Relaxed structures from a DFT study of atomic Ni adsorbed on Al/Ni-terminated NiAl(110) precovered with 4.3 CN per nm²

They can include metastable forms and reference structures, such as a clean host or a free molecule. Learned potentials proposed many of the starting structures, and made any amorphous part.

A slab (Al32C4N4Ni33), relaxed in rev-vdW-DF2 with the first 32 atoms held:
73
Lattice="9.9787 0 0 -3.3262 9.408 0 0 0 22.5" pbc="T T F"
Ni 0 0 6
Al 2.495 0 6
Ni 4.989 0 6
Al 7.484 0 6
Al -0.832 2.352 6
Ni 1.663 2.352 6
Al 4.158 2.352 6
Ni 6.652 2.352 6
Ni -1.663 4.704 6
Al 0.832 4.704 6
Ni 3.326 4.704 6
Al 5.821 4.704 6
Al -2.495 7.056 6
Ni 0 7.056 6
Al 2.495 7.056 6
Ni 4.989 7.056 6
Al 0.832 1.176 8.037
Ni 3.326 1.176 8.037
Al 5.821 1.176 8.037
Ni 8.316 1.176 8.037
Ni 0 3.528 8.037
Al 2.495 3.528 8.037
Ni 4.989 3.528 8.037
Al 7.484 3.528 8.037
Al -0.832 5.88 8.037
Ni 1.663 5.88 8.037
Al 4.158 5.88 8.037
Ni 6.653 5.88 8.037
Ni -1.663 8.232 8.037
Al 0.832 8.232 8.037
Ni 3.326 8.232 8.037
Al 5.821 8.232 8.037
Al 2.5 0.008 10.035
Al 7.5 0.014 10.009
Al -0.828 2.346 10.042
Al 4.149 2.36 10.044
Al 0.825 4.703 10.037
Al 5.799 4.691 10.012
Ni -0.007 7.056 10.039
Al 2.49 7.064 10.022
Al 7.483 7.052 10.021
Ni 0.021 0.012 10.125
Ni 5.02 0.045 10.086
Ni 6.651 2.35 10.144
Ni 1.656 2.353 10.127
Ni 3.305 4.703 10.133
Ni 8.284 4.669 10.079
Ni 4.986 7.055 10.089
Ni 6.614 5.877 11.943
Ni 3.34 8.253 11.943
Ni 3.328 1.2 12.002
Ni 8.336 1.192 11.992
Ni -0.012 3.513 11.995
Ni 4.936 3.521 11.996
Al -0.929 5.882 12.03
Ni 1.674 5.93 11.982
Ni -1.678 8.196 11.976
Al 0.905 8.238 12.021
Al 4.088 5.951 12.138
Al 5.888 8.181 12.11
Al 0.786 1.209 12.195
Al 5.729 1.239 12.214
Al 2.509 3.502 12.189
Al 7.568 3.484 12.186
C 6.235 4.403 13.376
C 4.607 9.069 13.386
N 1.909 0.31 13.557
N 6.945 0.382 13.556
N 1.403 4.408 13.56
N 5.263 5.143 13.559
C 0.784 5.415 13.898
Ni -0.007 7.063 13.854
C -0.794 8.715 13.897

A slab (Al32C4N4Ni33), relaxed in rev-vdW-DF2 with the first 32 atoms held:
73
Lattice="9.9787 0 0 -3.3262 9.408 0 0 0 22.5" pbc="T T F"
Ni 0 0 6
Al 2.495 0 6
Ni 4.989 0 6
Al 7.484 0 6
Al -0.832 2.352 6
Ni 1.663 2.352 6
Al 4.158 2.352 6
Ni 6.652 2.352 6
Ni -1.663 4.704 6
Al 0.832 4.704 6
Ni 3.326 4.704 6
Al 5.821 4.704 6
Al -2.495 7.056 6
Ni 0 7.056 6
Al 2.495 7.056 6
Ni 4.989 7.056 6
Al 0.832 1.176 8.037
Ni 3.326 1.176 8.037
Al 5.821 1.176 8.037
Ni 8.316 1.176 8.037
Ni 0 3.528 8.037
Al 2.495 3.528 8.037
Ni 4.989 3.528 8.037
Al 7.484 3.528 8.037
Al -0.832 5.88 8.037
Ni 1.663 5.88 8.037
Al 4.158 5.88 8.037
Ni 6.653 5.88 8.037
Ni -1.663 8.232 8.037
Al 0.832 8.232 8.037
Ni 3.326 8.232 8.037
Al 5.821 8.232 8.037
Al 2.473 0.005 10.031
Al 7.462 0.005 10.034
Al 4.146 2.361 10.03
Al 9.127 2.352 10.042
Al 0.832 4.709 10.013
Al 5.825 4.712 10.01
Al 2.49 7.078 10.047
Al 7.474 7.071 10.043
Ni 4.974 0.004 10.054
Ni 9.949 0.025 10.104
Ni 1.646 2.354 10.123
Ni 6.652 2.372 10.106
Ni -1.664 4.713 10.125
Ni 3.337 4.736 10.117
Ni -0.023 7.046 10.093
Ni 4.984 7.041 10.066
Ni 3.297 1.218 11.972
Ni -0.003 3.513 11.96
Ni 4.976 3.55 11.958
Ni 1.682 5.885 11.966
Ni 6.629 5.899 11.977
Ni -1.687 8.245 11.997
Ni 3.308 8.271 12.027
Ni 8.294 1.105 12.081
Al 5.714 1.232 12.075
Al 2.55 3.505 12.131
Al 0.855 8.174 12.067
Al 5.822 8.2 12.073
Al 0.728 1.21 12.157
Al 7.575 3.45 12.157
Al -0.937 5.964 12.178
Al 4.095 5.986 12.192
C 6.273 4.367 13.38
C 0.375 5.02 13.366
N 1.808 0.393 13.545
N 1.382 4.327 13.544
N 5.258 5.057 13.539
C 7.436 0.517 13.568
C 2.951 0.095 13.876
Ni 1.386 9.392 14.018
N 6.508 0.247 14.299

A slab (Al32C4N4Ni33), relaxed in rev-vdW-DF2 with the first 32 atoms held:
73
Lattice="9.9787 0 0 -3.3262 9.408 0 0 0 22.5" pbc="T T F"
Ni 0 0 6
Al 2.495 0 6
Ni 4.989 0 6
Al 7.484 0 6
Al -0.832 2.352 6
Ni 1.663 2.352 6
Al 4.158 2.352 6
Ni 6.652 2.352 6
Ni -1.663 4.704 6
Al 0.832 4.704 6
Ni 3.326 4.704 6
Al 5.821 4.704 6
Al -2.495 7.056 6
Ni 0 7.056 6
Al 2.495 7.056 6
Ni 4.989 7.056 6
Al 0.832 1.176 8.037
Ni 3.326 1.176 8.037
Al 5.821 1.176 8.037
Ni 8.316 1.176 8.037
Ni 0 3.528 8.037
Al 2.495 3.528 8.037
Ni 4.989 3.528 8.037
Al 7.484 3.528 8.037
Al -0.832 5.88 8.037
Ni 1.663 5.88 8.037
Al 4.158 5.88 8.037
Ni 6.653 5.88 8.037
Ni -1.663 8.232 8.037
Al 0.832 8.232 8.037
Ni 3.326 8.232 8.037
Al 5.821 8.232 8.037
Al 2.492 0.001 10.014
Al 7.473 0.024 10.032
Al 4.152 2.369 10.046
Al 9.124 2.357 10.044
Al 0.822 4.694 10.01
Al 5.807 4.717 10.033
Al 2.481 7.069 10.025
Ni 4.983 7.07 10.046
Al 7.467 7.052 10.042
Ni 0.004 0.018 10.098
Ni 4.985 0.013 10.125
Ni 1.653 2.348 10.131
Ni 6.616 2.369 10.113
Ni -1.653 4.72 10.061
Ni 3.303 4.705 10.104
Ni -0.026 7.036 10.113
Ni 1.659 5.878 11.946
Ni 3.316 1.203 11.968
Ni 8.3 1.193 12.005
Ni -0.017 3.526 11.982
Ni 6.608 5.884 12.005
Ni -1.681 8.226 11.961
Ni 3.281 8.248 11.967
Al 7.525 3.543 12.079
Ni 5.043 3.573 12.088
Al 4.089 5.966 12.063
Al 0.882 8.166 12.129
Al 5.861 8.222 12.066
Al 0.728 1.222 12.181
Al 5.732 1.261 12.169
Al 2.579 3.497 12.155
Al -0.966 5.925 12.195
C 0.402 5.039 13.374
C -0.395 9.095 13.373
N 1.944 0.409 13.543
N 6.893 0.545 13.55
N 1.401 4.329 13.537
C 5.24 4.567 13.592
C 4.219 8.969 13.879
Ni 4.87 7.33 14.025
N 5.169 5.54 14.307

A slab (Al32C4N4Ni33), relaxed in rev-vdW-DF2 with the first 32 atoms held:
73
Lattice="9.9787 0 0 -3.3262 9.408 0 0 0 22.5" pbc="T T F"
Ni 0 0 6
Al 2.495 0 6
Ni 4.989 0 6
Al 7.484 0 6
Al -0.832 2.352 6
Ni 1.663 2.352 6
Al 4.158 2.352 6
Ni 6.652 2.352 6
Ni -1.663 4.704 6
Al 0.832 4.704 6
Ni 3.326 4.704 6
Al 5.821 4.704 6
Al -2.495 7.056 6
Ni 0 7.056 6
Al 2.495 7.056 6
Ni 4.989 7.056 6
Al 0.832 1.176 8.037
Ni 3.326 1.176 8.037
Al 5.821 1.176 8.037
Ni 8.316 1.176 8.037
Ni 0 3.528 8.037
Al 2.495 3.528 8.037
Ni 4.989 3.528 8.037
Al 7.484 3.528 8.037
Al -0.832 5.88 8.037
Ni 1.663 5.88 8.037
Al 4.158 5.88 8.037
Ni 6.653 5.88 8.037
Ni -1.663 8.232 8.037
Al 0.832 8.232 8.037
Ni 3.326 8.232 8.037
Al 5.821 8.232 8.037
Ni 4.992 0.028 10.025
Al 7.502 0.017 10.011
Al 9.132 2.314 9.995
Al 4.145 2.361 10.035
Al 5.79 4.708 10.025
Ni 5.003 7.045 10.033
Al -2.481 7.051 10.031
Al 2.5 7.069 10.027
Ni 0.051 0.026 10.134
Ni 6.654 2.378 10.114
Ni 8.28 4.641 10.113
Al 0.83 4.697 10.053
Ni 0.017 7.057 10.062
Al -0.817 9.397 10.058
Ni 1.629 2.324 10.184
Ni 3.304 4.715 10.155
Ni -0.077 3.454 11.9
Ni 3.387 8.31 11.932
Ni 8.277 1.123 11.995
Ni 3.387 1.214 11.988
Ni 4.939 3.484 11.989
Ni 1.685 5.933 11.986
Ni 6.641 5.92 11.961
Ni -1.69 8.142 12.019
Al -0.872 5.861 12.059
Al 4.092 6.026 12.126
Al 5.804 8.227 12.093
Al 0.978 8.257 12.057
Al 5.815 1.164 12.158
Al 2.509 3.518 12.211
Al 7.412 3.54 12.195
Al 0.909 1.102 12.272
C 8.702 2.659 13.425
C 6.116 4.482 13.415
N 2.056 0.23 13.607
N -0.254 1.995 13.551
N 5.1 5.149 13.57
N 1.832 4.526 13.763
Ni 0.18 7.021 13.893
C -0.654 8.625 13.906
C 1.14 5.468 14.062

A slab (Al32C4N4Ni33), relaxed in rev-vdW-DF2 with the first 32 atoms held:
73
Lattice="9.9787 0 0 -3.3262 9.408 0 0 0 22.5" pbc="T T F"
Ni 0 0 6
Al 2.495 0 6
Ni 4.989 0 6
Al 7.484 0 6
Al -0.832 2.352 6
Ni 1.663 2.352 6
Al 4.158 2.352 6
Ni 6.652 2.352 6
Ni -1.663 4.704 6
Al 0.832 4.704 6
Ni 3.326 4.704 6
Al 5.821 4.704 6
Al -2.495 7.056 6
Ni 0 7.056 6
Al 2.495 7.056 6
Ni 4.989 7.056 6
Al 0.832 1.176 8.037
Ni 3.326 1.176 8.037
Al 5.821 1.176 8.037
Ni 8.316 1.176 8.037
Ni 0 3.528 8.037
Al 2.495 3.528 8.037
Ni 4.989 3.528 8.037
Al 7.484 3.528 8.037
Al -0.832 5.88 8.037
Ni 1.663 5.88 8.037
Al 4.158 5.88 8.037
Ni 6.653 5.88 8.037
Ni -1.663 8.232 8.037
Al 0.832 8.232 8.037
Ni 3.326 8.232 8.037
Al 5.821 8.232 8.037
Al 2.491 0.014 10.04
Al 7.468 0.004 10.044
Al -0.826 2.358 10.029
Al 4.154 2.35 10.028
Al 0.839 4.705 9.997
Al 5.82 4.704 10.022
Al 2.488 7.068 10.037
Al 7.453 7.055 10.005
Ni 1.662 2.336 10.079
Ni 6.686 2.377 10.118
Ni 3.355 4.73 10.056
Ni 8.299 4.731 10.124
Ni -0.044 7.038 10.086
Ni 1.666 9.398 10.061
Ni 9.967 0.018 10.172
Ni 4.978 7.047 10.176
Ni 0.049 3.555 11.933
Ni 1.641 5.849 11.938
Ni -1.673 8.196 11.891
Ni 3.32 1.235 11.984
Ni 4.933 3.504 11.956
Ni 6.642 5.861 11.954
Ni 3.256 8.203 12.041
Al 5.754 1.227 12.065
Ni 8.37 1.192 12.051
Al 2.465 3.575 12.093
Al 0.832 8.171 12.079
Al 0.804 1.263 12.234
Al 7.629 3.467 12.201
Al 4.025 5.921 12.236
Al 5.72 8.286 12.157
Al -0.725 5.802 12.253
C 6.223 4.286 13.363
C 7.055 7.466 13.377
C 7.532 0.378 13.454
N 5.229 5 13.514
N -1.901 6.79 13.498
N 1.918 0.804 13.761
Ni 4.767 0.024 14.008
C 3.026 0.412 14.038
N 6.584 0.093 14.165

A slab (Al32C4N4Ni32), relaxed in rev-vdW-DF2 with the first 32 atoms held:
72
Lattice="9.9787 0 0 -3.3262 9.408 0 0 0 22.5" pbc="T T F"
Ni 0 0 6
Al 2.495 0 6
Ni 4.989 0 6
Al 7.484 0 6
Al -0.832 2.352 6
Ni 1.663 2.352 6
Al 4.158 2.352 6
Ni 6.652 2.352 6
Ni -1.663 4.704 6
Al 0.832 4.704 6
Ni 3.326 4.704 6
Al 5.821 4.704 6
Al -2.495 7.056 6
Ni 0 7.056 6
Al 2.495 7.056 6
Ni 4.989 7.056 6
Al 0.832 1.176 8.037
Ni 3.326 1.176 8.037
Al 5.821 1.176 8.037
Ni 8.316 1.176 8.037
Ni 0 3.528 8.037
Al 2.495 3.528 8.037
Ni 4.989 3.528 8.037
Al 7.484 3.528 8.037
Al -0.832 5.88 8.037
Ni 1.663 5.88 8.037
Al 4.158 5.88 8.037
Ni 6.653 5.88 8.037
Ni -1.663 8.232 8.037
Al 0.832 8.232 8.037
Ni 3.326 8.232 8.037
Al 5.821 8.232 8.037
Al 7.488 0.018 10.007
Al 4.159 2.362 10.035
Al 9.142 2.358 10.029
Al 0.827 4.694 10.009
Al 5.806 4.712 10.028
Al 7.471 7.046 10.042
Al 2.48 7.064 10.024
Al -0.831 9.405 10.014
Ni 4.991 0.006 10.114
Ni 1.667 2.352 10.118
Ni 6.63 2.355 10.102
Ni -1.662 4.723 10.074
Ni 3.318 4.715 10.114
Ni -0.024 7.035 10.119
Ni 4.981 7.066 10.111
Ni -3.322 9.403 10.11
Ni 3.307 8.273 11.946
Ni 3.333 1.199 11.964
Ni 8.312 1.214 11.972
Ni -0.004 3.518 11.976
Ni 5.053 3.509 12.048
Ni 1.661 5.87 11.951
Ni 6.64 5.853 12.007
Ni -1.681 8.217 11.968
Al 2.591 3.491 12.148
Al 7.535 3.523 12.081
Al 4.062 5.995 12.125
Al 0.896 8.159 12.132
Al 5.893 8.177 12.139
Al 0.754 1.22 12.15
Al 5.749 1.228 12.186
Al -0.95 5.918 12.201
C 5.299 4.687 13.418
C 0.409 5.019 13.382
C -0.384 9.099 13.368
C 4.612 9.1 13.371
N 1.944 0.398 13.541
N 1.409 4.311 13.54
N 6.929 0.375 13.559
N 5.162 5.786 13.918
